Relaxed structures: Ia-3 Ho2O3(110) on Fm-3m MgO(100)

1 cell of Ho2O3(110) on 9 of MgO(100), with [1-11] along [011]; the film is strained by +3.5% and −2.4% in the plane and −0.4% along its normal. The learned potential PET-MAD placed the film on the substrate, for up to three pairs of terminations. DFT then relaxed up to 6 Å on each side of the interface, with the rest of the substrate held and the rest of the film rigid, and the same atoms of each slab alone.

The interface (40 Ho, 81 Mg and 141 O atoms), relaxed in r2SCAN+rVV10:
262
Lattice="-8.8772 0 0 -2.9591 -8.8772 0 0 0 50.4" pbc="T T F"
O -10.359 -7.398 7.097
O -7.4 -7.398 7.097
O -4.441 -7.398 7.097
Mg -8.88 -5.918 7.113
Mg -5.921 -5.918 7.113
Mg -2.962 -5.918 7.113
O -7.4 -4.439 7.097
O -4.441 -4.439 7.097
O -1.482 -4.439 7.097
Mg -8.88 -2.959 7.113
Mg -5.921 -2.959 7.113
Mg -2.962 -2.959 7.113
O -7.4 -1.48 7.097
O -4.441 -1.48 7.097
O -1.482 -1.48 7.097
Mg -5.921 0 7.113
Mg -2.962 0 7.113
Mg -0.003 0 7.113
Mg -10.359 -7.398 9.201
Mg -7.4 -7.398 9.201
Mg -4.441 -7.398 9.201
O -8.88 -5.919 9.22
O -5.921 -5.919 9.22
O -2.962 -5.919 9.22
Mg -7.4 -4.439 9.201
Mg -4.441 -4.439 9.201
Mg -1.482 -4.439 9.201
O -8.88 -2.96 9.22
O -5.921 -2.96 9.22
O -2.962 -2.96 9.22
Mg -7.4 -1.48 9.201
Mg -4.441 -1.48 9.201
Mg -1.482 -1.48 9.201
O -5.921 -0.001 9.22
O -2.962 -0.001 9.22
O -0.003 -0.001 9.22
O -10.358 -7.398 11.313
O -7.4 -7.398 11.313
O -4.44 -7.398 11.313
Mg -8.879 -5.918 11.295
Mg -5.92 -5.918 11.295
Mg -2.961 -5.918 11.295
O -7.4 -4.439 11.313
O -4.44 -4.439 11.313
O -1.481 -4.439 11.313
Mg -8.879 -2.959 11.295
Mg -5.92 -2.959 11.295
Mg -2.961 -2.959 11.295
O -7.4 -1.48 11.313
O -4.44 -1.48 11.313
O -1.481 -1.48 11.313
Mg -5.92 0 11.295
Mg -2.961 0 11.295
Mg -0.002 0 11.295
Mg -10.357 -7.398 13.395
Mg -7.398 -7.398 13.395
Mg -4.439 -7.398 13.395
O -8.877 -5.918 13.395
O -5.918 -5.918 13.395
O -2.959 -5.918 13.395
Mg -7.398 -4.439 13.395
Mg -4.439 -4.439 13.395
Mg -1.48 -4.439 13.395
O -8.877 -2.959 13.395
O -5.918 -2.959 13.395
O -2.959 -2.959 13.395
Mg -7.398 -1.48 13.395
Mg -4.439 -1.48 13.395
Mg -1.48 -1.48 13.395
O -5.918 0 13.395
O -2.959 0 13.395
O 0 0 13.395
O -10.357 -7.398 15.488
O -7.398 -7.398 15.488
O -4.439 -7.398 15.488
Mg -8.877 -5.918 15.488
Mg -5.918 -5.918 15.488
Mg -2.959 -5.918 15.488
O -7.398 -4.439 15.488
O -4.439 -4.439 15.488
O -1.48 -4.439 15.488
Mg -8.877 -2.959 15.488
Mg -5.918 -2.959 15.488
Mg -2.959 -2.959 15.488
O -7.398 -1.48 15.488
O -4.439 -1.48 15.488
O -1.48 -1.48 15.488
Mg -5.918 0 15.488
Mg -2.959 0 15.488
Mg 0 0 15.488
Mg -10.357 -7.398 17.58
Mg -7.398 -7.398 17.58
Mg -4.439 -7.398 17.58
O -8.877 -5.918 17.58
O -5.918 -5.918 17.58
O -2.959 -5.918 17.58
Mg -7.398 -4.439 17.58
Mg -4.439 -4.439 17.58
Mg -1.48 -4.439 17.58
O -8.877 -2.959 17.58
O -5.918 -2.959 17.58
O -2.959 -2.959 17.58
Mg -7.398 -1.48 17.58
Mg -4.439 -1.48 17.58
Mg -1.48 -1.48 17.58
O -5.918 0 17.58
O -2.959 0 17.58
O 0 0 17.58
O -10.35 -7.397 19.674
O -7.403 -7.396 19.68
O -4.443 -7.402 19.68
Mg -8.88 -5.907 19.68
Mg -5.917 -5.914 19.683
Mg -2.96 -5.912 19.672
O -7.399 -4.437 19.687
O -4.437 -4.435 19.68
O -1.478 -4.433 19.682
Mg -8.879 -2.958 19.683
Mg -5.918 -2.962 19.683
Mg -2.954 -2.955 19.69
O -7.394 -1.485 19.683
O -4.444 -1.484 19.687
O -1.475 -1.476 19.684
Mg -8.872 -0.005 19.68
Mg -5.916 -0.007 19.681
Mg -2.968 -0.009 19.68
O -2.949 -5.926 21.74
O -11.808 -8.869 21.768
Mg -10.346 -7.379 21.752
Mg -7.413 -7.386 21.763
Mg -4.451 -7.424 21.761
O -8.892 -5.902 21.797
O -5.922 -5.913 21.776
Mg -7.394 -4.448 21.798
Mg -4.434 -4.404 21.786
Mg -1.484 -4.423 21.808
O -8.877 -2.962 21.795
O -5.92 -2.97 21.805
O -2.942 -2.942 21.801
Mg -7.371 -1.495 21.789
Mg -4.436 -1.517 21.816
Mg -1.499 -1.466 21.801
O -5.928 -0.002 21.799
O -2.985 -0.022 21.773
Mg -3.046 -5.875 23.72
O -4.438 -7.461 23.842
O -7.417 -7.391 23.772
O -4.416 -4.48 23.813
Mg -8.899 -2.892 23.812
Mg -8.801 -0.009 23.838
Mg -8.884 -8.87 23.878
Mg -6.018 -8.833 23.851
Mg -5.867 -5.982 23.875
O -7.372 -1.497 23.867
O -1.431 -1.369 23.923
O -10.421 -7.322 24.011
Mg -8.844 -5.967 23.997
O -10.34 -4.457 23.978
Mg -5.863 -3.039 24.034
O -7.439 -4.442 24.053
O -4.475 -1.478 24.088
Mg -2.86 -2.947 24.221
O -5.644 -3.52 26.13
O -2.493 -2.323 26.19
Ho -10.812 -6.767 26.316
O -8.691 -6.261 26.27
O -11.171 -8.847 26.426
O -6.6 -8.545 26.386
Ho -7.583 -4.368 26.401
Ho -1.56 -0.076 26.395
O -4.13 -6.714 26.543
Ho -4.542 -1.698 26.587
Ho -4.532 -5.022 27.802
O -8.476 -3.04 27.788
O -2.22 -5.211 27.904
Ho -7.618 -7.428 27.977
O -6.699 -5.332 28.129
Ho -1.816 -3.008 28.149
O -5.749 -0.52 28.083
Ho -7.875 -0.955 28.386
O -1.289 -0.79 28.427
O -4.02 -2.86 28.467
Ho -7.849 -4.232 29.744
O -6.675 -8.454 29.785
O -8.663 -6.406 29.838
O -4.247 -6.055 29.781
O -11.122 -8.252 30.014
Ho -10.818 -5.995 29.975
Ho -4.885 -1.498 29.986
O -9.961 -3.824 30.147
Ho -4.531 -8.293 30.191
O -7.038 -2.138 30.155
O -4.106 -2.976 31.486
Ho -7.525 -7.231 31.575
O -6.944 -4.929 31.592
O -1.048 -1.048 31.686
Ho -4.736 -5.159 31.806
Ho -7.695 -0.721 31.805
O -5.466 -0.392 31.927
O -2.529 -5.389 32.02
Ho -1.947 -3.087 32.037
O -5.365 -7.341 32.125
Ho -4.944 -2.007 33.415
O -11.307 -8.202 33.466
O -8.351 -6.532 33.509
Ho -4.591 -8.799 33.64
O -7.23 -2.083 33.583
Ho -7.517 -4.345 33.67
O -9.663 -3.931 33.738
O -5.23 -4.229 33.83
O -2.786 -1.851 33.808
Ho -10.499 -6.134 33.897
O -5.47 -7.451 35.177
O -5.219 -0.727 35.244
Ho -7.501 -0.558 35.246
O -2.774 -5.003 35.442
Ho -7.693 -7.38 35.501
Ho -1.778 -2.937 35.502
O -0.778 -0.874 35.56
O -9.916 -7.304 35.826
Ho -4.928 -5.323 35.755
O -7.209 -5.153 35.76
Ho -4.887 -8.62 37.107
O -9.646 -4.025 37.195
O -7.201 -1.653 37.173
O -2.768 -1.947 37.267
Ho -4.912 -1.535 37.335
Ho -10.796 -5.955 37.361
O -5.199 -3.798 37.42
O -7.037 -8.223 37.494
O -4.08 -6.554 37.536
Ho -7.488 -3.873 37.587
O -10 -7.404 38.895
Ho -1.611 -2.778 39
O -1.028 -0.483 39.009
O -6.967 -5.483 39.123
Ho -4.739 -5.15 39.218
Ho -7.684 -0.731 39.21
O -2.507 -4.819 39.316
Ho -7.859 -7.537 39.432
O -5.468 -0.96 39.471
O -8.315 -2.922 39.558
Ho -10.867 -6.39 40.857
O -5.378 -3.764 40.948
O -2.459 -2.059 40.946
O -4.246 -6.507 40.97
Ho -4.553 -8.753 41.127
O -11.127 -8.678 41.235
O -6.73 -8.363 41.23
Ho -7.527 -4.353 41.188
O -8.681 -6.309 41.263
Ho -4.638 -1.661 41.52
O -2.247 -5.073 42.587
O -8.387 -2.915 42.603
Ho -4.497 -4.899 42.655
Ho -7.695 -7.345 42.824
Ho -1.807 -2.892 42.851
O -6.538 -5.558 43.01
O -5.815 -0.385 43.032
Ho -7.94 -0.913 43.06
O -3.94 -2.888 43.222
O -1.213 -0.678 43.172

The strained slab of Ia-3 Ho2O3(110) alone (40 Ho and 60 O atoms), relaxed in r2SCAN+rVV10:
100
Lattice="-8.8772 0 0 -2.9591 -8.8772 0 0 0 30.24" pbc="T T F"
O -5.54 -3.62 6.644
O -2.33 -2.068 6.646
Ho -10.886 -6.579 6.709
O -4.181 -6.597 6.803
O -8.749 -6.178 6.82
Ho -4.562 -8.843 6.923
Ho -7.509 -4.391 6.89
O -11.142 -8.617 7.035
O -6.645 -8.524 6.997
Ho -4.463 -1.744 7.081
Ho -4.557 -5.014 8.237
O -8.409 -3.032 8.23
O -2.261 -5.197 8.343
Ho -7.737 -7.435 8.47
O -6.724 -5.331 8.619
Ho -1.755 -2.958 8.565
O -5.729 -0.612 8.562
O -3.951 -2.844 8.903
Ho -7.86 -0.904 8.873
O -1.271 -0.752 8.922
O -4.26 -6.059 10.248
Ho -7.86 -4.219 10.23
O -6.7 -8.445 10.276
O -8.694 -6.383 10.351
Ho -10.844 -5.976 10.443
O -11.121 -8.235 10.52
Ho -4.878 -1.503 10.466
O -9.98 -3.795 10.591
O -7.04 -2.134 10.645
Ho -4.546 -8.287 10.684
O -4.112 -2.975 11.966
Ho -7.531 -7.229 12.055
O -6.95 -4.928 12.072
O -1.054 -1.046 12.166
Ho -4.742 -5.158 12.287
Ho -7.701 -0.719 12.286
O -5.472 -0.391 12.407
O -2.535 -5.388 12.5
Ho -1.953 -3.086 12.518
O -5.372 -7.34 12.606
O -11.313 -8.201 13.946
Ho -4.95 -2.005 13.895
O -8.358 -6.531 13.989
Ho -4.597 -8.797 14.12
O -7.236 -2.082 14.063
Ho -7.523 -4.344 14.15
O -9.669 -3.93 14.219
O -5.236 -4.227 14.31
O -2.792 -1.85 14.288
Ho -10.505 -6.133 14.377
O -5.476 -7.45 15.657
O -5.225 -0.726 15.724
Ho -7.507 -0.557 15.727
O -2.78 -5.001 15.923
Ho -7.699 -7.379 15.981
Ho -1.784 -2.936 15.982
O -0.784 -0.873 16.04
Ho -4.934 -5.322 16.236
O -7.215 -5.152 16.241
O -9.922 -7.303 16.306
Ho -4.893 -8.619 17.587
O -9.652 -4.024 17.676
O -2.774 -1.946 17.747
O -7.207 -1.652 17.654
Ho -10.802 -5.954 17.842
Ho -4.918 -1.534 17.815
O -5.205 -3.797 17.901
O -7.043 -8.222 17.975
O -4.086 -6.553 18.017
Ho -7.494 -3.872 18.067
O -10.007 -7.402 19.375
Ho -1.617 -2.776 19.48
O -1.034 -0.482 19.489
O -6.973 -5.482 19.603
Ho -4.745 -5.148 19.698
Ho -7.69 -0.729 19.69
O -2.513 -4.817 19.796
Ho -7.865 -7.535 19.912
O -8.321 -2.92 20.038
O -5.474 -0.959 19.952
Ho -10.873 -6.389 21.337
O -5.385 -3.763 21.428
O -2.465 -2.058 21.427
O -4.253 -6.506 21.45
Ho -4.559 -8.752 21.607
O -11.133 -8.677 21.715
O -6.736 -8.361 21.71
O -8.687 -6.308 21.743
Ho -7.533 -4.351 21.669
Ho -4.644 -1.659 22
O -2.253 -5.072 23.068
Ho -4.504 -4.898 23.135
O -8.393 -2.914 23.083
Ho -7.701 -7.344 23.305
Ho -1.813 -2.891 23.331
O -6.544 -5.557 23.49
Ho -7.946 -0.911 23.541
O -5.821 -0.384 23.512
O -3.946 -2.887 23.703
O -1.219 -0.677 23.652

The interface (40 Ho, 81 Mg and 141 O atoms), relaxed in r2SCAN+rVV10:
262
Lattice="-8.8772 0 0 -2.9591 -8.8772 0 0 0 50.4" pbc="T T F"
O -10.359 -7.398 7.048
O -7.4 -7.398 7.048
O -4.441 -7.398 7.048
O -7.4 -4.439 7.048
O -4.441 -4.439 7.048
O -1.482 -4.439 7.048
O -7.4 -1.48 7.048
O -4.441 -1.48 7.048
O -1.482 -1.48 7.048
Mg -8.88 -5.918 7.064
Mg -5.921 -5.918 7.064
Mg -2.962 -5.918 7.064
Mg -8.88 -2.959 7.064
Mg -5.921 -2.959 7.064
Mg -2.962 -2.959 7.064
Mg -5.921 0 7.064
Mg -2.962 0 7.064
Mg -0.003 0 7.064
Mg -10.359 -7.398 9.152
Mg -7.4 -7.398 9.152
Mg -4.441 -7.398 9.152
O -8.88 -5.919 9.171
O -5.921 -5.919 9.171
O -2.962 -5.919 9.171
Mg -7.4 -4.439 9.152
Mg -4.441 -4.439 9.152
Mg -1.482 -4.439 9.152
O -8.88 -2.96 9.171
O -5.921 -2.96 9.171
O -2.962 -2.96 9.171
Mg -7.4 -1.48 9.152
Mg -4.441 -1.48 9.152
Mg -1.482 -1.48 9.152
O -5.921 -0.001 9.171
O -2.962 -0.001 9.171
O -0.003 -0.001 9.171
Mg -8.879 -5.918 11.247
Mg -5.92 -5.918 11.247
Mg -2.961 -5.918 11.247
Mg -8.879 -2.959 11.247
Mg -5.92 -2.959 11.247
Mg -2.961 -2.959 11.247
Mg -5.92 0 11.247
Mg -2.961 0 11.247
Mg -0.002 0 11.247
O -10.358 -7.398 11.264
O -7.4 -7.398 11.264
O -4.44 -7.398 11.264
O -7.4 -4.439 11.264
O -4.44 -4.439 11.264
O -1.481 -4.439 11.264
O -7.4 -1.48 11.264
O -4.44 -1.48 11.264
O -1.481 -1.48 11.264
Mg -10.357 -7.398 13.347
Mg -7.398 -7.398 13.347
Mg -4.439 -7.398 13.347
O -8.877 -5.918 13.347
O -5.918 -5.918 13.347
O -2.959 -5.918 13.347
Mg -7.398 -4.439 13.347
Mg -4.439 -4.439 13.347
Mg -1.48 -4.439 13.347
O -8.877 -2.959 13.347
O -5.918 -2.959 13.347
O -2.959 -2.959 13.347
Mg -7.398 -1.48 13.347
Mg -4.439 -1.48 13.347
Mg -1.48 -1.48 13.347
O -5.918 0 13.347
O -2.959 0 13.347
O 0 0 13.347
O -10.357 -7.398 15.439
O -7.398 -7.398 15.439
O -4.439 -7.398 15.439
Mg -8.877 -5.918 15.439
Mg -5.918 -5.918 15.439
Mg -2.959 -5.918 15.439
O -7.398 -4.439 15.439
O -4.439 -4.439 15.439
O -1.48 -4.439 15.439
Mg -8.877 -2.959 15.439
Mg -5.918 -2.959 15.439
Mg -2.959 -2.959 15.439
O -7.398 -1.48 15.439
O -4.439 -1.48 15.439
O -1.48 -1.48 15.439
Mg -5.918 0 15.439
Mg -2.959 0 15.439
Mg 0 0 15.439
Mg -10.357 -7.398 17.532
Mg -7.398 -7.398 17.532
Mg -4.439 -7.398 17.532
O -8.877 -5.918 17.532
O -5.918 -5.918 17.532
O -2.959 -5.918 17.532
Mg -7.398 -4.439 17.532
Mg -4.439 -4.439 17.532
Mg -1.48 -4.439 17.532
O -8.877 -2.959 17.532
O -5.918 -2.959 17.532
O -2.959 -2.959 17.532
Mg -7.398 -1.48 17.532
Mg -4.439 -1.48 17.532
Mg -1.48 -1.48 17.532
O -5.918 0 17.532
O -2.959 0 17.532
O 0 0 17.532
Mg -8.881 -8.874 19.635
O -10.357 -7.395 19.635
O -7.398 -7.394 19.633
O -4.437 -7.399 19.628
Mg -8.882 -5.916 19.638
Mg -5.917 -5.921 19.625
Mg -2.952 -5.919 19.628
O -10.353 -4.433 19.639
O -7.394 -4.438 19.634
O -4.444 -4.435 19.626
Mg -8.871 -2.954 19.636
Mg -5.924 -2.95 19.633
Mg -2.962 -2.954 19.635
O -7.391 -1.48 19.637
O -4.444 -1.478 19.635
O -1.485 -1.486 19.637
Mg -8.875 -0.008 19.638
Mg -2.96 -0.004 19.632
O -8.875 -8.855 21.746
O -5.931 -8.868 21.726
Mg -7.407 -7.403 21.722
Mg -4.415 -7.429 21.72
O -8.865 -5.916 21.748
O -5.907 -5.916 21.724
O -2.963 -5.892 21.714
Mg -7.387 -4.441 21.729
Mg -4.436 -4.43 21.696
Mg -1.487 -4.413 21.747
O -8.853 -2.956 21.736
O -2.99 -2.974 21.746
Mg -4.461 -1.46 21.748
O -8.879 -0.026 21.724
Mg -10.36 -7.433 21.756
O -5.921 -2.962 21.763
Mg -1.476 -1.492 21.752
Mg -7.396 -1.432 21.773
Mg -2.901 -5.986 23.73
O -10.366 -7.364 23.795
O -4.433 -7.406 23.753
Mg -8.913 -5.88 23.822
Mg -5.877 -5.943 23.766
O -7.362 -4.459 23.821
Mg -8.815 -2.979 23.78
Mg -5.937 -2.916 23.849
O -1.514 -1.573 23.823
O -4.481 -1.431 23.779
Mg -2.931 -0.039 23.782
O -1.478 -4.395 23.889
Mg -3.05 -2.893 23.921
Mg -8.893 -8.807 24.048
O -7.402 -1.468 24.035
O -7.316 -7.335 24.058
O -4.435 -4.502 24.057
Mg -0.115 -0.021 24.097
O -8.961 -8.386 26.067
O -0.61 -0.594 26.126
O -3.507 -2.674 26.184
Ho -4.062 -4.825 26.36
Ho -7.218 -7.28 26.498
Ho -1.334 -2.762 26.498
O -5.085 -6.77 26.598
O -8.069 -3.086 26.68
Ho -7.426 -0.932 26.692
O -2.025 -5.016 26.842
Ho -4.416 -8.452 27.892
O -7.935 -5.926 28.018
O -6.696 -8.601 28.165
O -4.948 -4.141 28.171
Ho -4.095 -1.976 28.232
O -11.118 -8.388 28.341
Ho -10.074 -6.429 28.259
O -1.801 -1.862 28.417
O -6.243 -1.665 28.428
Ho -7.114 -3.797 28.494
O -4.723 -7.25 29.847
O -2.041 -5.121 29.796
Ho -7.014 -7.109 29.856
Ho -4.281 -5.024 30.132
O -8.238 -2.666 30.066
Ho -7.228 -0.596 30.111
O -9.183 -7.404 30.172
O -6.518 -4.992 30.424
Ho -1.508 -2.969 30.364
O -3.772 -2.791 30.355
Ho -10.339 -6.276 31.712
O -6.734 -8.186 31.779
O -6.221 -1.681 31.8
O -11.178 -8.48 31.872
Ho -4.446 -8.068 31.94
Ho -7.37 -3.611 31.967
O -1.773 -1.454 32.026
O -3.611 -5.879 32.1
O -9.532 -4.21 32.141
Ho -4.062 -1.529 32.192
O -6.598 -5.07 33.483
O -9.437 -7.023 33.589
Ho -7.059 -0.448 33.572
O -3.541 -3.142 33.683
Ho -7.229 -7.254 33.803
Ho -1.31 -2.815 33.802
O -7.958 -2.486 33.924
O -5.021 -7.483 34.017
Ho -4.439 -5.181 34.034
O -4.899 -0.558 34.122
Ho -7.436 -4.101 35.412
O -10.844 -8.626 35.506
O -1.963 -1.419 35.463
O -9.723 -4.178 35.58
Ho -4.124 -2.016 35.637
Ho -10.01 -6.439 35.667
O -3.278 -6.026 35.735
O -7.722 -6.323 35.827
O -5.279 -3.946 35.805
Ho -4.114 -8.228 35.893
O -7.712 -2.821 37.241
Ho -1.117 -2.652 37.243
O -5.003 -0.668 37.174
O -5.267 -7.097 37.439
Ho -4.271 -5.031 37.499
Ho -7.226 -0.597 37.498
O -3.27 -2.969 37.557
Ho -7.42 -7.417 37.752
O -9.701 -7.248 37.757
O -0.573 -0.522 37.823
Ho -4.427 -1.824 39.13
O -3.256 -6.129 39.208
O -9.7 -3.766 39.19
O -5.267 -4.049 39.275
Ho -7.408 -3.626 39.335
Ho -4.421 -8.069 39.387
O -7.695 -5.893 39.444
O -6.576 -8.63 39.545
Ho -9.965 -5.977 39.578
O -6.587 -1.411 39.559
O -0.673 -0.672 40.949
Ho -4.123 -4.925 41.004
O -3.514 -2.63 40.977
O -9.449 -7.566 41.161
Ho -7.182 -7.249 41.343
Ho -1.303 -2.851 41.276
O -4.969 -6.967 41.36
O -7.948 -3.104 41.447
O -1.953 -5.036 41.595
Ho -7.358 -0.754 41.622
O -6.714 -8.794 42.769
Ho -4.478 -8.706 42.806
Ho -10.039 -6.484 42.944
O -4.941 -4.213 42.919
O -7.977 -5.814 43.002
Ho -4.074 -2.043 43.007
O -11.284 -8.191 43.241
Ho -6.973 -3.837 43.205
O -1.846 -1.994 43.24
O -6.277 -1.762 43.221

The strained slab of Ia-3 Ho2O3(110) alone (40 Ho and 60 O atoms), relaxed in r2SCAN+rVV10:
100
Lattice="-8.8772 0 0 -2.9591 -8.8772 0 0 0 30.24" pbc="T T F"
O -0.7 -0.65 6.619
O -3.579 -2.613 6.698
O -9.274 -7.788 6.833
Ho -4.043 -4.746 6.831
Ho -7.253 -7.177 7.032
O -5.099 -6.7 6.962
Ho -1.337 -2.685 7.007
O -8.048 -2.947 7.167
Ho -7.492 -0.713 7.174
O -2.028 -4.921 7.268
Ho -4.475 -8.408 8.317
O -7.881 -5.823 8.512
O -6.75 -8.517 8.597
Ho -10.047 -6.43 8.611
O -4.931 -4.116 8.626
Ho -4.116 -1.931 8.72
O -11.215 -8.355 8.834
Ho -7.107 -3.692 8.95
O -1.847 -1.798 8.913
O -6.256 -1.543 8.851
O -2.052 -5.079 10.237
O -4.764 -7.21 10.298
Ho -7.034 -7.027 10.346
O -8.25 -2.611 10.522
O -9.205 -7.358 10.599
Ho -4.273 -4.994 10.591
Ho -7.253 -0.539 10.578
Ho -1.525 -2.941 10.825
O -3.795 -2.759 10.829
O -6.515 -4.927 10.897
O -6.749 -8.141 12.237
Ho -10.353 -6.231 12.17
O -11.193 -8.436 12.33
O -6.235 -1.636 12.259
Ho -4.46 -8.023 12.398
Ho -7.385 -3.566 12.425
O -1.787 -1.409 12.484
O -3.626 -5.834 12.558
O -9.546 -4.165 12.6
Ho -4.077 -1.484 12.65
O -6.613 -5.026 13.941
O -9.451 -6.979 14.047
Ho -7.073 -0.403 14.03
O -3.555 -3.097 14.141
Ho -7.243 -7.209 14.261
Ho -1.324 -2.77 14.26
O -7.973 -2.442 14.382
O -5.036 -7.439 14.475
Ho -4.454 -5.137 14.492
O -4.913 -0.514 14.58
Ho -7.451 -4.056 15.87
O -1.978 -1.375 15.921
O -10.858 -8.582 15.964
O -9.737 -4.133 16.038
Ho -10.024 -6.395 16.125
Ho -4.139 -1.971 16.095
O -3.293 -5.981 16.193
O -7.737 -6.278 16.285
O -5.293 -3.901 16.263
Ho -4.129 -8.184 16.352
O -5.018 -0.624 17.632
O -7.726 -2.777 17.699
Ho -1.131 -2.608 17.702
O -5.281 -7.052 17.897
Ho -4.285 -4.986 17.957
O -3.285 -2.924 18.015
Ho -7.24 -0.553 17.956
Ho -7.434 -7.372 18.21
O -9.716 -7.203 18.215
O -0.587 -0.477 18.281
O -9.714 -3.721 19.648
Ho -4.442 -1.78 19.588
O -3.271 -6.085 19.666
O -5.282 -4.005 19.733
Ho -4.436 -8.025 19.845
Ho -7.423 -3.582 19.793
O -7.71 -5.848 19.902
O -6.59 -8.585 20.003
Ho -9.979 -5.932 20.036
O -6.602 -1.367 20.017
O -3.529 -2.585 21.435
O -0.687 -0.627 21.407
Ho -4.138 -4.88 21.462
O -9.463 -7.522 21.619
Ho -1.318 -2.806 21.734
Ho -7.197 -7.205 21.801
O -4.984 -6.922 21.818
O -7.963 -3.059 21.905
O -1.968 -4.992 22.053
Ho -7.372 -0.709 22.08
O -6.728 -8.75 23.228
Ho -4.493 -8.662 23.264
Ho -10.053 -6.44 23.402
O -4.956 -4.169 23.377
O -7.991 -5.77 23.461
Ho -4.088 -1.998 23.465
O -11.299 -8.146 23.699
Ho -6.987 -3.792 23.663
O -1.861 -1.949 23.698
O -6.291 -1.717 23.679
